Relaxed surfaces of TlMgB5O10 (P21/c)

Miller indices refer to the conventional cell with roughly a = 8.5 Å, b = 7.6 Å, c = 12.2 Å, beta = 130.2°. A slab's termination, or an adsorbate's site, needn't be the most stable one. Unless it was free, the lattice is the bulk crystal's, which may come from another functional.

A (10-1) slab (20 B, 4 Mg, 40 O and 4 Tl atoms), relaxed in r2SCAN with the first 30 atoms held:
68
Lattice="7.6371 0 0 0 9.4193 0 0 0 23.4224" pbc="T T F"
Tl 2.351 2.033 8.821
O 0.2 5.525 8.767
B 0.837 4.331 8.913
O 1.141 7.758 8.868
O 4.789 3.942 9.018
O 6.807 9.136 9.008
O 3.508 5.866 9.734
B 0.513 6.71 9.668
Mg 3.057 7.891 9.716
O 1.792 4.111 9.876
B 6.265 8.284 9.904
O 6.206 2.513 10.194
O 6.901 7.133 10.261
O 2.587 0.343 10.388
B 5.199 3.576 10.368
O 5.05 8.479 10.534
B 2.438 5.247 10.553
O 0.736 1.69 10.661
O 1.431 6.309 10.728
B 1.372 0.539 11.018
O 5.846 4.712 11.046
Mg 4.58 0.932 11.206
O 4.129 2.957 11.188
B 7.124 2.113 11.254
O 2.848 4.88 11.904
O 0.83 9.106 11.914
B 6.801 4.491 12.009
O 6.496 1.065 12.054
Tl 5.286 6.789 12.101
O 7.437 3.298 12.155
O 5.498 7.324 5.951
O 1.131 5.372 6.213
O 3.211 6.544 6.21
B 6.226 8.361 6.426
O 5.614 0.187 6.612
B 2.379 5.513 6.647
B 4.378 6.895 6.848
Mg 7.115 6.012 6.922
O 7.447 8.071 6.939
B 4.519 0.052 7.519
O 2.973 4.671 7.634
O 0.939 0.608 7.787
O 5.002 5.987 7.771
O 3.98 8.277 7.781
Tl 6.572 1.89 8.088
O 0.578 3.271 8.07
B 0.391 8.763 8.138
O 4.32 1.236 8.198
B 4.084 5.097 8.519
B 3.554 3.725 12.402
O 3.316 7.588 12.721
B 7.246 0.06 12.785
Tl 1.065 6.933 12.834
O 7.059 5.552 12.852
O 3.657 0.546 13.14
O 6.697 8.215 13.136
O 2.635 2.836 13.15
O 4.665 4.152 13.287
B 3.117 8.771 13.401
O 0.19 0.751 13.983
Mg 0.522 2.811 14.001
B 3.259 1.927 14.072
B 5.259 3.31 14.274
O 2.024 8.635 14.309
B 1.411 0.462 14.496
O 4.427 2.278 14.71
O 6.506 3.451 14.71
O 2.139 1.498 14.97

A (10-1) slab with H added as an adsorbate (20 B, 1 H, 4 Mg, 40 O and 4 Tl atoms, net moment 1 μB), relaxed in r2SCAN with the first 19 atoms held:
69
Lattice="7.6371 0 0 0 9.4193 0 0 0 23.4224" pbc="T T F"
O 5.498 7.324 5.952
O 1.131 5.372 6.213
O 3.211 6.544 6.21
B 6.226 8.361 6.426
O 5.614 0.187 6.612
B 2.379 5.513 6.647
B 4.378 6.895 6.848
Mg 7.115 6.012 6.922
O 7.447 8.071 6.94
B 4.519 0.052 7.519
O 2.973 4.671 7.634
O 0.939 0.608 7.787
O 5.002 5.987 7.771
O 3.98 8.277 7.781
Tl 6.572 1.89 8.088
O 0.578 3.271 8.07
B 0.391 8.763 8.138
O 4.32 1.236 8.198
B 4.084 5.097 8.519
Tl 2.378 2.078 8.741
O 0.218 5.587 8.808
B 0.853 4.385 8.888
O 1.185 7.84 8.895
O 4.733 3.843 9.022
O 6.737 9.097 8.997
O 3.521 5.882 9.644
Mg 3.158 7.906 9.598
B 0.562 6.778 9.704
O 1.778 4.159 9.878
B 6.226 8.258 9.953
O 6.091 2.313 10.268
B 5.145 3.491 10.342
O 6.966 7.183 10.337
O 2.724 0.391 10.423
B 2.483 5.333 10.493
O 0.732 1.606 10.629
O 5.017 8.439 10.581
O 1.535 6.423 10.722
B 1.511 0.555 11.045
O 5.747 4.561 11.08
O 4.04 2.862 11.233
B 7.124 1.985 11.29
Mg 4.597 0.847 11.427
O 2.925 4.904 11.816
B 6.76 4.381 11.963
O 1.089 9.162 12.043
O 6.586 0.893 12.094
O 7.412 3.182 12.13
B 3.221 3.602 12.065
Tl 5.504 6.883 12.474
O 7.072 5.449 12.744
B 7.492 0.044 12.869
Tl 1.289 6.833 13.098
O 3.67 7.756 13.119
O 2.671 3.019 13.184
O 3.763 0.769 13.327
O 6.993 8.222 13.343
B 3.312 8.94 13.693
O 0.376 0.873 14.038
Mg 0.569 2.894 14.024
B 3.387 2.086 14.134
O 4.816 4.919 14.237
H 3.856 4.859 14.251
B 1.582 0.654 14.631
O 2.242 8.86 14.586
O 4.537 2.588 14.712
B 5.407 3.668 14.652
O 6.697 3.597 14.897
O 2.257 1.768 15.054

A (10-1) slab with H added as an adsorbate (20 B, 1 H, 4 Mg, 40 O and 4 Tl atoms, net moment 1 μB), relaxed in r2SCAN with the first 19 atoms held:
69
Lattice="7.6371 0 0 0 9.4193 0 0 0 23.4224" pbc="T T F"
O 5.498 7.324 5.952
O 1.131 5.372 6.213
O 3.211 6.544 6.21
B 6.226 8.361 6.426
O 5.614 0.187 6.612
B 2.379 5.513 6.647
B 4.378 6.895 6.848
Mg 7.115 6.012 6.922
O 7.447 8.071 6.94
B 4.519 0.052 7.519
O 2.973 4.671 7.634
O 0.939 0.608 7.787
O 5.002 5.987 7.771
O 3.98 8.277 7.781
Tl 6.572 1.89 8.088
O 0.578 3.271 8.07
B 0.391 8.763 8.138
O 4.32 1.236 8.198
B 4.084 5.097 8.519
Tl 2.403 2.117 8.722
O 0.227 5.575 8.794
B 0.856 4.372 8.909
O 1.175 7.834 8.898
O 6.717 9.09 8.983
O 4.738 3.878 9.061
O 3.496 5.887 9.644
Mg 3.14 7.914 9.558
B 0.519 6.765 9.676
O 1.772 4.136 9.924
B 6.156 8.239 9.915
O 6.059 2.288 10.21
O 6.922 7.172 10.296
O 2.656 0.381 10.444
B 5.176 3.497 10.388
O 0.614 1.516 10.535
B 2.496 5.306 10.529
O 4.933 8.45 10.498
O 1.49 6.396 10.712
B 1.426 0.541 10.992
O 6.006 4.569 11.039
B 7.026 1.88 11.212
O 4.137 2.949 11.302
Mg 4.368 0.837 11.499
O 3.005 5.035 11.87
O 6.432 0.735 12.004
B 6.908 4.234 12.001
O 0.939 9.134 11.986
O 7.313 2.93 12.144
Tl 5.017 6.513 12.32
B 3.568 3.775 12.418
B 7.229 9.108 12.399
Tl 1.116 6.758 12.878
O 7.494 5.043 12.963
O 2.527 3.033 13.102
O 6.882 8.013 13.097
O 2.984 7.709 13.235
O 3.281 0.675 13.335
O 4.671 4.119 13.363
B 2.715 8.941 13.809
Mg 0.484 3.255 13.951
B 2.957 2.043 14.071
B 5.106 3.196 14.373
O 4.098 2.355 14.829
O 6.371 3.102 14.792
O 1.767 8.931 14.813
O 1.677 1.872 14.853
B 1.084 0.666 15.156
O 7.471 0.585 15.639
H 6.968 1.427 15.631

A (10-1) slab with H added as an adsorbate (20 B, 1 H, 4 Mg, 40 O and 4 Tl atoms, net moment 1 μB), relaxed in r2SCAN with the first 19 atoms held:
69
Lattice="7.6371 0 0 0 9.4193 0 0 0 23.4224" pbc="T T F"
O 5.498 7.324 5.952
O 1.131 5.372 6.213
O 3.211 6.544 6.21
B 6.226 8.361 6.426
O 5.614 0.187 6.612
B 2.379 5.513 6.647
B 4.378 6.895 6.848
Mg 7.115 6.012 6.922
O 7.447 8.071 6.94
B 4.519 0.052 7.519
O 2.973 4.671 7.634
O 0.939 0.608 7.787
O 5.002 5.987 7.771
O 3.98 8.277 7.781
Tl 6.572 1.89 8.088
O 0.578 3.271 8.07
B 0.391 8.763 8.138
O 4.32 1.236 8.198
B 4.084 5.097 8.519
Tl 2.394 2.106 8.766
O 0.23 5.579 8.799
B 0.859 4.374 8.899
O 1.177 7.834 8.9
O 4.713 3.835 9.018
O 6.735 9.101 8.985
Mg 3.134 7.897 9.574
O 3.52 5.87 9.666
B 0.556 6.755 9.69
O 1.774 4.135 9.906
B 6.211 8.261 9.918
O 6.091 2.299 10.233
B 5.149 3.501 10.346
O 6.941 7.176 10.304
O 2.709 0.386 10.433
B 2.488 5.297 10.545
O 4.991 8.432 10.535
O 0.706 1.581 10.63
O 1.505 6.393 10.721
B 1.486 0.533 11.043
O 5.891 4.605 10.954
B 7.084 1.93 11.256
O 4.132 2.951 11.289
Mg 4.526 0.889 11.405
O 2.944 4.979 11.877
O 6.529 0.833 12.046
B 6.754 4.343 11.965
O 1.048 9.119 12.019
O 7.339 3.112 12.153
Tl 5.448 6.813 12.227
B 3.56 3.782 12.385
O 7.027 5.353 12.848
B 7.414 9.362 12.802
Tl 1.323 6.722 13.05
O 3.66 7.667 13.129
O 2.646 2.933 13.192
O 6.912 8.113 13.226
O 3.67 0.681 13.303
O 4.664 4.224 13.317
B 3.256 8.841 13.666
Mg 0.666 2.749 13.871
O 0.258 0.756 14.032
B 3.268 1.963 14.104
B 5.156 3.408 14.292
H 6.684 4.532 14.366
B 1.473 0.521 14.607
O 2.165 8.753 14.554
O 4.453 2.375 14.781
O 6.477 3.659 14.768
O 2.132 1.652 15.026

A (10-1) slab (20 B, 4 Mg, 40 O and 4 Tl atoms), relaxed in r2SCAN with the first 19 atoms held:
68
Lattice="7.6371 0 0 0 9.4193 0 0 0 23.4224" pbc="T T F"
O 5.498 7.324 5.952
O 1.131 5.372 6.213
O 3.211 6.544 6.21
B 6.226 8.361 6.426
O 5.614 0.187 6.612
B 2.379 5.513 6.647
B 4.378 6.895 6.848
Mg 7.115 6.012 6.922
O 7.447 8.071 6.94
B 4.519 0.052 7.519
O 2.973 4.671 7.634
O 0.939 0.608 7.787
O 5.002 5.987 7.771
O 3.98 8.277 7.781
Tl 6.572 1.89 8.088
O 0.578 3.271 8.07
B 0.391 8.763 8.138
O 4.32 1.236 8.198
B 4.084 5.097 8.519
Tl 2.396 2.105 8.759
O 0.238 5.578 8.785
B 0.866 4.373 8.893
O 1.183 7.836 8.884
O 4.726 3.855 9.035
O 6.718 9.085 9.005
Mg 3.156 7.898 9.575
O 3.531 5.867 9.665
B 0.548 6.762 9.657
O 1.778 4.141 9.907
B 6.206 8.233 9.951
O 6.104 2.335 10.218
O 6.96 7.155 10.307
O 2.706 0.374 10.427
B 5.162 3.513 10.37
B 2.503 5.291 10.534
O 0.695 1.561 10.581
O 4.985 8.369 10.578
O 1.53 6.413 10.68
B 1.476 0.531 11.009
O 5.935 4.615 10.995
B 7.088 1.943 11.234
O 4.151 2.978 11.31
Mg 4.5 0.879 11.451
O 2.936 5.018 11.88
O 6.495 0.835 11.997
B 6.882 4.342 11.954
O 1.003 9.123 11.985
O 7.402 3.092 12.115
Tl 5.289 6.582 12.267
B 3.563 3.813 12.422
O 7.236 5.374 12.786
Tl 1.173 6.895 12.803
B 7.339 9.376 12.776
O 3.387 7.586 13.017
O 6.873 8.061 13.127
O 2.616 2.96 13.165
O 3.632 0.596 13.283
O 4.644 4.306 13.339
B 3.12 8.809 13.608
O 0.151 0.735 13.991
Mg 0.463 2.819 14.008
B 3.191 2.056 14.123
B 5.228 3.425 14.329
O 2.019 8.721 14.487
B 1.371 0.524 14.553
O 6.48 3.511 14.734
O 4.351 2.434 14.764
O 2.036 1.643 14.973
